Relaxed surfaces of K3Sn8Ir9In3 (P3m1)

Miller indices refer to the conventional cell with roughly a = 4.0 Å, c = 39.2 Å. A slab's termination, or an adsorbate's site, needn't be the most stable one. Unless it was free, the lattice is the bulk crystal's, which may come from another functional.

A (0001) slab (3 In, 9 Ir, 3 K and 8 Sn atoms), relaxed in r2SCAN+rVV10 with the first 17 atoms held:
23
Lattice="4.1772 0 0 -2.0886 3.6176 0 0 0 48.6682" pbc="T T F"
Sn 0 2.412 12.903
Ir 0 0 14.143
In 2.089 1.206 15.458
Ir 0 0 16.773
Sn 0 2.412 18.011
Ir 0 0 19.502
Sn 2.089 1.206 20.429
K 0 0 23.136
Sn 0 2.412 25.833
Ir 0 0 26.763
In 2.089 1.206 28.191
Ir 0 0 29.442
Sn 0 2.412 30.784
Ir 0 0 32.123
Sn 2.089 1.206 33.466
Ir 0 0 34.801
In 0 2.412 36.052
K 0 0 7.784
Sn 2.089 1.206 10.456
Ir 0 0 11.409
Ir 0 0 37.493
Sn 2.089 1.206 38.393
K 0 2.412 40.902
